Relaxed structures from a DFT study of HNEtMe adsorbed on bare RuAl(110)

They can include metastable forms and reference structures, such as a clean host or a free molecule. Learned potentials proposed many of the starting structures, and made any amorphous part.

A slab (Al32C3H9NRu32), relaxed in r2SCAN+rVV10 with the first 32 atoms held:
77
Lattice="11.9071 0 0 -5.9535 8.4196 0 0 0 27" pbc="T T F"
Al 1.488 0 5
Al 4.465 0 5
Al 7.442 0 5
Al 10.419 0 5
Ru 0 2.105 5
Ru 2.977 2.105 5
Ru 5.954 2.105 5
Ru 8.93 2.105 5
Al -1.488 4.21 5
Al 1.488 4.21 5
Al 4.465 4.21 5
Al 7.442 4.21 5
Ru -2.977 6.315 5
Ru 0 6.315 5
Ru 2.977 6.315 5
Ru 5.954 6.315 5
Ru 0 0 7.105
Ru 2.977 0 7.105
Ru 5.954 0 7.105
Ru 8.93 0 7.105
Al -1.488 2.105 7.105
Al 1.488 2.105 7.105
Al 4.465 2.105 7.105
Al 7.442 2.105 7.105
Ru -2.977 4.21 7.105
Ru 0 4.21 7.105
Ru 2.977 4.21 7.105
Ru 5.954 4.21 7.105
Al -4.465 6.315 7.105
Al -1.488 6.315 7.105
Al 1.488 6.315 7.105
Al 4.465 6.315 7.105
Al 1.506 0 9.221
Al 4.443 0.001 9.216
Al 7.452 0 9.193
Al 10.412 0 9.2
Ru -0.003 2.095 9.191
Ru 2.977 2.099 9.188
Ru 5.956 2.097 9.19
Ru 8.93 2.107 9.191
Al -1.484 4.211 9.185
Al 1.485 4.208 9.186
Al 4.47 4.21 9.185
Al 7.437 4.211 9.186
Ru -2.977 6.32 9.188
Ru 0.003 6.324 9.191
Ru 2.976 6.314 9.191
Ru 5.952 6.324 9.191
Ru -0.001 0 11.298
Ru 5.965 0.003 11.27
Ru 8.924 0 11.305
Al -1.489 2.104 11.286
Al 1.495 2.114 11.254
Al 4.462 2.109 11.256
Al 7.443 2.107 11.291
Ru -0.001 4.213 11.285
Ru 2.981 4.215 11.279
Ru 5.954 4.21 11.291
Ru 8.93 4.204 11.277
Al -4.457 6.31 11.256
Al -1.496 6.309 11.255
Al 1.49 6.312 11.291
Al 4.466 6.318 11.284
Ru -2.975 8.417 11.451
H 6.111 8.193 13.363
N 3.045 0.038 13.725
H 5.155 0.164 13.751
H 2.943 1.042 13.854
H -3.992 6.747 14.241
H -1.465 6.999 14.184
C -1.6 8.075 14.295
C 0.608 0.009 14.351
H 0.628 1.093 14.469
C -3.981 7.806 14.518
H 5.87 8.012 15.085
H -1.545 8.337 15.359
H -3.7 7.863 15.578

A slab (Al32C3H9NRu32), relaxed in r2SCAN+rVV10 with the first 32 atoms held:
77
Lattice="11.9071 0 0 -5.9535 8.4196 0 0 0 27" pbc="T T F"
Al 1.488 0 5
Al 4.465 0 5
Al 7.442 0 5
Al 10.419 0 5
Ru 0 2.105 5
Ru 2.977 2.105 5
Ru 5.954 2.105 5
Ru 8.93 2.105 5
Al -1.488 4.21 5
Al 1.488 4.21 5
Al 4.465 4.21 5
Al 7.442 4.21 5
Ru -2.977 6.315 5
Ru 0 6.315 5
Ru 2.977 6.315 5
Ru 5.954 6.315 5
Ru 0 0 7.105
Ru 2.977 0 7.105
Ru 5.954 0 7.105
Ru 8.93 0 7.105
Al -1.488 2.105 7.105
Al 1.488 2.105 7.105
Al 4.465 2.105 7.105
Al 7.442 2.105 7.105
Ru -2.977 4.21 7.105
Ru 0 4.21 7.105
Ru 2.977 4.21 7.105
Ru 5.954 4.21 7.105
Al -4.465 6.315 7.105
Al -1.488 6.315 7.105
Al 1.488 6.315 7.105
Al 4.465 6.315 7.105
Al 1.481 0.003 9.186
Al 4.472 0.002 9.184
Al 10.425 -0.001 9.185
Ru -0.003 2.115 9.191
Ru 2.977 2.11 9.192
Ru 5.957 2.115 9.19
Ru 8.93 2.102 9.191
Al -1.498 4.21 9.198
Al 1.507 4.21 9.223
Al 4.444 4.211 9.218
Al 7.455 4.21 9.187
Ru -2.978 6.319 9.19
Ru -0.004 6.305 9.189
Ru 2.98 6.31 9.19
Ru 5.957 6.306 9.19
Al 1.483 8.417 9.187
Al 1.491 6.323 11.248
Ru 2.979 0 11.272
Ru 5.949 0.004 11.287
Ru 8.938 0.001 11.277
Ru 11.903 -0.001 11.294
Al -1.491 2.11 11.286
Al 1.488 2.102 11.258
Al 4.466 2.116 11.259
Al 7.445 2.095 11.29
Ru -0.01 4.212 11.292
Ru 5.98 4.211 11.268
Ru 8.915 4.211 11.306
Al -4.463 6.325 11.29
Al -1.492 6.315 11.285
Al 4.467 6.306 11.263
Ru 2.965 4.208 11.464
H 0.176 4.265 13.4
N 2.991 4.255 13.74
H 3.826 4.832 13.794
H 1.871 5.995 14.033
H 4.272 2.623 14.073
H 2.558 2.233 14.196
C 3.309 2.987 14.428
C 0.573 4.329 14.435
C 1.928 4.994 14.468
H 0.587 3.315 14.836
H -0.146 4.92 15.002
H 3.353 3.136 15.513
H 2.246 5.105 15.515

A slab (Al32C3H9NRu32), relaxed in r2SCAN+rVV10 with the first 32 atoms held:
77
Lattice="11.9071 0 0 -5.9535 8.4196 0 0 0 27" pbc="T T F"
Al 1.488 0 5
Al 4.465 0 5
Al 7.442 0 5
Al 10.419 0 5
Ru 0 2.105 5
Ru 2.977 2.105 5
Ru 5.954 2.105 5
Ru 8.93 2.105 5
Al -1.488 4.21 5
Al 1.488 4.21 5
Al 4.465 4.21 5
Al 7.442 4.21 5
Ru -2.977 6.315 5
Ru 0 6.315 5
Ru 2.977 6.315 5
Ru 5.954 6.315 5
Ru 0 0 7.105
Ru 2.977 0 7.105
Ru 5.954 0 7.105
Ru 8.93 0 7.105
Al -1.488 2.105 7.105
Al 1.488 2.105 7.105
Al 4.465 2.105 7.105
Al 7.442 2.105 7.105
Ru -2.977 4.21 7.105
Ru 0 4.21 7.105
Ru 2.977 4.21 7.105
Ru 5.954 4.21 7.105
Al -4.465 6.315 7.105
Al -1.488 6.315 7.105
Al 1.488 6.315 7.105
Al 4.465 6.315 7.105
Al 4.464 0.001 9.191
Al 10.415 0.003 9.188
Ru 0.004 2.103 9.185
Ru 2.975 2.105 9.19
Ru 5.955 2.103 9.185
Ru 8.928 2.104 9.187
Al -1.487 4.209 9.192
Al 1.485 4.215 9.185
Al 4.46 4.207 9.177
Al 7.449 4.214 9.177
Ru -2.973 6.315 9.188
Ru -0.004 6.317 9.187
Ru 2.993 6.316 9.22
Ru 5.936 6.314 9.227
Al -4.46 8.415 9.185
Al 1.49 8.415 9.191
Ru 5.965 4.194 11.249
Ru 0.008 0.025 11.268
Ru 2.98 0.001 11.292
Ru 8.931 0.028 11.296
Al -1.487 2.127 11.266
Al 1.484 2.103 11.291
Al 4.475 2.095 11.283
Al 7.439 2.105 11.283
Ru 0.003 4.216 11.29
Ru 2.975 4.172 11.275
Ru 8.923 4.217 11.289
Al -4.453 6.323 11.274
Al -1.49 6.313 11.287
Al 1.485 6.317 11.261
Ru -0.006 8.414 11.285
Al 4.443 6.317 11.453
H 3.028 8.404 13.429
H 5.468 5.688 13.642
N 4.59 6.213 13.616
H 5.593 8.037 13.66
H 3.515 4.423 13.766
H 2.593 5.875 14.195
C 3.565 5.393 14.28
C 4.837 7.515 14.273
C 3.589 8.361 14.388
H 9.804 0.967 14.648
H 2.889 7.979 15.133
H 3.801 5.225 15.336
H 5.277 7.353 15.265

A slab (Al32C3H9NRu32), relaxed in rev-vdW-DF2 with the first 32 atoms held:
77
Lattice="11.9714 0 0 -5.9857 8.465 0 0 0 27.1458" pbc="T T F"
Al 1.496 0 5.027
Al 4.489 0 5.027
Al 7.482 0 5.027
Al 10.475 0 5.027
Ru 0 2.116 5.027
Ru 2.993 2.116 5.027
Ru 5.986 2.116 5.027
Ru 8.978 2.116 5.027
Al -1.496 4.233 5.027
Al 1.496 4.233 5.027
Al 4.489 4.233 5.027
Al 7.482 4.233 5.027
Ru -2.993 6.349 5.027
Ru 0 6.349 5.027
Ru 2.993 6.349 5.027
Ru 5.986 6.349 5.027
Ru 0 0 7.143
Ru 2.993 0 7.143
Ru 5.986 0 7.143
Ru 8.978 0 7.143
Al -1.496 2.116 7.143
Al 1.496 2.116 7.143
Al 4.489 2.116 7.143
Al 7.482 2.116 7.143
Ru -2.993 4.233 7.143
Ru 0 4.233 7.143
Ru 2.993 4.233 7.143
Ru 5.986 4.233 7.143
Al -4.489 6.349 7.143
Al -1.496 6.349 7.143
Al 1.496 6.349 7.143
Al 4.489 6.349 7.143
Al 7.492 0 9.232
Al 10.469 0 9.239
Ru -0.003 2.107 9.24
Ru 2.993 2.11 9.238
Ru 5.988 2.107 9.239
Ru 8.978 2.118 9.24
Al -1.492 4.234 9.228
Al 1.493 4.231 9.23
Al 4.494 4.232 9.229
Al 7.477 4.234 9.23
Ru 2.992 6.348 9.24
Ru -2.993 6.354 9.237
Ru 0.003 6.358 9.239
Ru 5.984 6.358 9.239
Al 1.518 0 9.266
Al 4.464 0.001 9.263
Ru 6.005 0.005 11.313
Ru 8.972 0 11.342
Al 1.501 2.125 11.335
Al 4.486 2.12 11.336
Ru -0.002 4.235 11.328
Ru 2.996 4.237 11.321
Ru 5.985 4.233 11.335
Ru 8.98 4.227 11.319
Al -4.481 6.342 11.336
Al -1.502 6.345 11.333
Ru 5.98 8.463 11.335
Al -1.495 2.116 11.368
Al 7.485 2.123 11.374
Al 1.497 6.344 11.372
Al 4.489 6.349 11.367
Ru -2.992 8.461 11.5
H -5.788 8.352 13.437
N 3.073 0.029 13.79
H 5.194 0.156 13.799
H 2.967 1.042 13.925
H -1.46 7.026 14.244
H -4.02 6.773 14.27
C -1.596 8.111 14.354
C 0.639 0.017 14.459
C -3.987 7.83 14.583
H 0.671 1.096 14.67
H 5.916 8.009 15.153
H -1.534 8.376 15.426
H -3.685 7.847 15.648

A slab (Al32C3H9NRu32), relaxed in vdW-DF2 with the first 32 atoms held:
77
Lattice="12.2309 0 0 -6.1155 8.6486 0 0 0 27.7344" pbc="T T F"
Al 1.528 0 5.136
Al 4.586 0 5.136
Al 7.644 0 5.136
Al 10.702 0 5.136
Ru 0 2.162 5.136
Ru 3.058 2.162 5.136
Ru 6.116 2.162 5.136
Ru 9.173 2.162 5.136
Al -1.529 4.324 5.136
Al 1.529 4.324 5.136
Al 4.586 4.324 5.136
Al 7.644 4.324 5.136
Ru -3.058 6.487 5.136
Ru 0 6.487 5.136
Ru 3.058 6.487 5.136
Ru 6.116 6.487 5.136
Ru 0 0 7.298
Ru 3.058 0 7.298
Ru 6.116 0 7.298
Ru 9.173 0 7.298
Al -1.528 2.162 7.298
Al 1.529 2.162 7.298
Al 4.586 2.162 7.298
Al 7.644 2.162 7.298
Ru -3.058 4.324 7.298
Ru 0 4.324 7.298
Ru 3.058 4.324 7.298
Ru 6.116 4.324 7.298
Al -4.586 6.487 7.298
Al -1.528 6.487 7.298
Al 1.529 6.487 7.298
Al 4.586 6.487 7.298
Al 7.657 0 9.429
Al 10.693 0 9.434
Ru -0.002 2.152 9.436
Ru 3.058 2.154 9.438
Ru 6.117 2.152 9.435
Ru 9.173 2.165 9.435
Al -1.523 4.326 9.427
Al 1.524 4.322 9.429
Al 4.593 4.323 9.428
Al 7.637 4.325 9.429
Ru -3.058 6.494 9.438
Ru 0.002 6.497 9.435
Ru 3.058 6.484 9.435
Ru 6.114 6.497 9.435
Al 1.557 0 9.47
Al 4.555 0 9.469
Ru 6.139 0.004 11.555
Ru 9.169 0 11.592
Al -1.53 2.165 11.607
Al 1.533 2.169 11.574
Al 4.583 2.162 11.577
Al 7.648 2.17 11.613
Ru -0.001 4.326 11.58
Ru 3.062 4.327 11.571
Ru 6.114 4.324 11.587
Ru 9.174 4.319 11.568
Al -4.581 6.48 11.576
Al -1.533 6.483 11.574
Al 1.531 6.48 11.612
Al 4.584 6.484 11.608
Ru 6.101 8.646 11.571
Ru -3.06 8.643 11.777
H 0.276 0.03 13.914
N 3.129 0.045 14.219
H 5.255 0.189 14.242
H 3.024 1.051 14.351
H -4.137 6.986 14.687
H -1.503 7.242 14.662
C -1.648 8.315 14.784
C 0.687 0.07 14.933
C -4.072 8.023 15.027
H 0.752 1.122 15.225
H 6.086 8.223 15.592
H -1.589 8.564 15.851
H -3.758 8.004 16.079
